Relaxed surfaces of SnAg2Mg7Te10 (P2)

Miller indices refer to the conventional cell with roughly a = 10.1 Å, b = 6.4 Å, c = 10.1 Å, beta = 90.2°. A slab's termination, or an adsorbate's site, needn't be the most stable one. Unless it was free, the lattice is the bulk crystal's, which may come from another functional.

A (10-2) slab (12 Ag, 42 Mg, 6 Sn and 60 Te atoms), relaxed in r2SCAN+rVV10:
120
Lattice="12.8797 0 0 0 22.8005 0 0 0 28.1657" pbc="T T F"
Te 8.045 9.212 6.794
Te 7.98 18.257 6.815
Te 7.869 0.093 7.002
Te 8.042 4.589 7.223
Te 7.873 13.697 7.333
Mg 9.17 2.246 7.892
Mg 8.935 20.561 7.866
Mg 9.017 6.999 7.954
Mg 9.134 11.314 8.02
Mg 9.078 16.118 7.981
Sn 0.327 13.748 9.163
Mg 6.307 0.169 9.326
Te 4.59 2.368 9.256
Mg 6.184 4.583 9.259
Ag 6.796 9.192 9.266
Ag 6.81 18.225 9.317
Te 4.984 7.032 9.375
Te 4.914 16.046 9.428
Te 11.238 20.533 9.419
Te 11.31 6.973 9.541
Te 4.91 11.367 9.515
Te 5.131 20.46 9.495
Te 11.396 2.299 9.591
Te 11.369 11.515 9.61
Sn 6.299 13.707 9.623
Te 11.289 15.927 9.603
Mg 12.592 4.685 10.078
Ag 12.543 18.276 10.21
Mg 12.581 22.696 10.315
Ag 12.647 9.227 10.382
Te 8.072 0.124 11.606
Mg 3.419 2.271 11.666
Te 8.039 4.649 11.698
Mg 3.562 7.062 11.658
Te 8.084 9.199 11.746
Mg 3.523 20.494 11.718
Mg 9.618 20.605 11.733
Mg 9.706 7 11.824
Te 1.649 13.736 11.791
Mg 3.366 15.981 11.75
Te 1.842 18.284 11.806
Te 8.031 18.309 11.804
Mg 9.662 2.314 11.864
Te 1.798 4.687 11.902
Mg 9.728 11.427 11.879
Mg 3.408 11.497 11.867
Te 8.039 13.723 11.888
Mg 9.666 16.051 11.872
Te 1.893 22.785 11.871
Te 1.92 9.192 11.977
Mg 0.043 18.361 13.891
Te 11.303 20.591 13.935
Sn 6.486 4.619 14.026
Ag 6.691 22.783 14
Te 4.966 2.287 14.068
Te 11.458 2.296 14.055
Sn 0.046 4.665 14.14
Te 5.019 6.988 14.11
Te 11.406 6.997 14.098
Ag 6.639 9.38 14.088
Te 11.373 11.434 14.069
Mg 12.867 13.743 14.07
Te 4.892 16.009 14.089
Te 11.332 16.075 14.077
Mg 6.427 18.341 14.095
Te 4.933 20.65 14.097
Ag 0.199 22.704 14.078
Ag 0.251 9.302 14.166
Te 4.863 11.493 14.23
Mg 6.483 13.723 14.275
Te 8.36 0.092 16.189
Mg 3.266 2.284 16.341
Te 8.238 4.597 16.264
Mg 3.223 6.97 16.302
Te 8.333 9.299 16.295
Mg 3.226 16.033 16.294
Te 1.599 18.361 16.278
Mg 9.848 20.587 16.299
Mg 3.289 20.657 16.287
Te 1.644 0.085 16.42
Mg 3.178 11.479 16.433
Mg 9.963 11.59 16.447
Te 1.591 13.776 16.362
Te 8.282 13.801 16.36
Mg 9.806 16.104 16.416
Te 8.089 18.349 16.375
Mg 10.002 2.222 16.508
Te 1.599 4.635 16.468
Mg 9.859 7.013 16.499
Te 1.632 9.16 16.56
Ag 6.207 0.057 17.784
Mg 6.141 9.389 17.851
Ag 6.103 13.808 17.955
Mg 6.152 4.599 18.088
Sn 12.739 18.378 18.543
Te 4.87 2.311 18.624
Te 4.956 6.985 18.575
Te 4.849 16.157 18.563
Te 4.929 20.569 18.555
Te 4.798 11.551 18.747
Te 11.571 11.625 18.671
Te 11.353 16.038 18.737
Te 11.35 20.718 18.651
Te 11.424 2.252 18.791
Mg 12.747 9.115 18.839
Ag 0.37 13.859 18.849
Ag 0.356 0.092 18.899
Mg 12.624 4.701 18.906
Te 11.03 6.916 18.91
Sn 6.766 18.337 19.003
Mg 2.695 20.77 20.146
Mg 2.577 2.285 20.211
Mg 2.638 15.967 20.184
Mg 2.73 7.038 20.274
Mg 2.495 11.524 20.3
Te 1.433 18.387 20.832
Te 1.602 4.695 20.942
Te 1.429 9.191 21.164
Te 1.605 0.072 21.372
Te 1.54 13.827 21.351

A (201) slab (12 Ag, 42 Mg, 6 Sn and 60 Te atoms), relaxed in r2SCAN+rVV10:
120
Lattice="12.8797 0 0 0 22.741 0 0 0 28.2944" pbc="T T F"
Te 11.321 22.622 6.99
Te 11.384 4.508 7.131
Te 11.382 13.549 7.093
Te 11.534 18.006 7.195
Te 11.303 9.06 7.464
Mg 10.204 2.157 7.837
Mg 10.158 15.809 7.983
Mg 10.084 6.643 8.083
Mg 10.058 11.485 8.131
Mg 10.358 20.321 8.053
Ag 0.127 22.524 9.144
Te 1.706 2.087 9.295
Sn 5.839 9.144 9.346
Te 1.638 16.088 9.255
Mg 0.057 4.347 9.443
Ag 0.271 18.506 9.374
Te 2.022 20.575 9.424
Te 7.985 2.286 9.503
Te 1.618 6.807 9.523
Te 1.619 11.299 9.515
Mg 0.005 13.774 9.45
Te 8.015 20.407 9.48
Te 7.912 15.823 9.551
Te 7.874 6.936 9.713
Sn 0.016 9.066 9.757
Te 7.89 11.236 9.798
Mg 6.683 4.535 10.237
Ag 6.846 22.68 10.274
Ag 6.787 18.167 10.377
Mg 6.826 13.63 10.729
Mg 2.945 2.214 11.686
Te 11.184 4.524 11.707
Te 11.2 13.675 11.69
Mg 2.853 16.07 11.739
Te 11.259 18.297 11.695
Te 11.257 22.678 11.656
Mg 9.596 2.23 11.781
Te 4.351 13.68 11.8
Mg 9.651 16.017 11.771
Mg 9.49 20.395 11.784
Te 4.536 4.522 11.891
Mg 3.028 6.942 11.944
Mg 3.042 20.386 11.887
Te 4.669 22.708 11.93
Mg 9.568 6.813 12.026
Te 4.809 9.088 12.001
Mg 3.001 11.244 11.97
Mg 9.704 11.378 12.044
Te 4.635 18.181 12.018
Te 11.303 9.039 12.069
Ag 6.369 13.75 13.743
Ag 12.874 13.619 13.921
Te 8.003 16.01 14.026
Te 1.438 2.249 14.117
Te 7.862 2.29 14.066
Mg 12.664 4.644 14.068
Te 7.902 11.452 14.066
Te 1.431 16.021 14.135
Mg 12.551 18.122 14.074
Sn 12.649 22.725 14.057
Sn 6.209 0.016 14.237
Mg 6.111 4.619 14.221
Te 7.87 6.72 14.159
Te 1.463 11.289 14.228
Mg 6.224 18.097 14.226
Te 1.422 20.451 14.229
Te 7.878 20.492 14.178
Te 1.563 6.731 14.269
Ag 6.434 9.122 14.374
Ag 12.809 8.991 14.552
Te 4.863 13.703 16.225
Te 11.075 4.56 16.276
Mg 3.265 11.363 16.25
Mg 9.441 11.497 16.324
Te 11.249 13.653 16.293
Mg 3.128 15.928 16.268
Te 11.109 0.033 16.364
Mg 9.481 2.355 16.408
Mg 9.467 15.799 16.35
Te 10.976 18.219 16.404
Mg 3.051 2.346 16.511
Mg 3.212 6.724 16.523
Te 10.791 9.061 16.494
Mg 3.157 20.511 16.513
Te 4.818 0.063 16.638
Te 4.819 4.444 16.599
Mg 9.293 6.671 16.556
Te 4.76 9.066 16.605
Te 4.744 18.217 16.587
Mg 9.385 20.527 16.608
Mg 0.387 9.111 17.565
Ag 0.347 4.574 17.917
Ag 0.406 0.061 18.02
Mg 0.243 18.206 18.058
Te 1.45 11.505 18.496
Sn 6.455 13.675 18.537
Te 1.435 15.805 18.582
Te 1.472 6.918 18.744
Te 1.575 2.334 18.814
Mg 6.445 8.967 18.844
Te 8.059 11.442 18.78
Te 8.057 15.934 18.772
Te 1.545 20.455 18.791
Te 8.462 2.166 18.87
Ag 6.71 4.235 18.921
Sn 12.279 13.597 18.948
Mg 6.497 18.394 18.852
Te 8.078 6.653 19.04
Te 8.146 20.654 18.999
Ag 6.567 0.217 19.15
Mg 3.919 2.42 20.242
Mg 3.618 11.256 20.163
Mg 3.645 16.098 20.212
Mg 3.718 6.932 20.311
Mg 3.764 20.584 20.458
Te 4.864 13.681 20.831
Te 5.094 4.735 21.099
Te 4.942 9.192 21.201
Te 4.945 18.233 21.163
Te 4.882 0.119 21.305
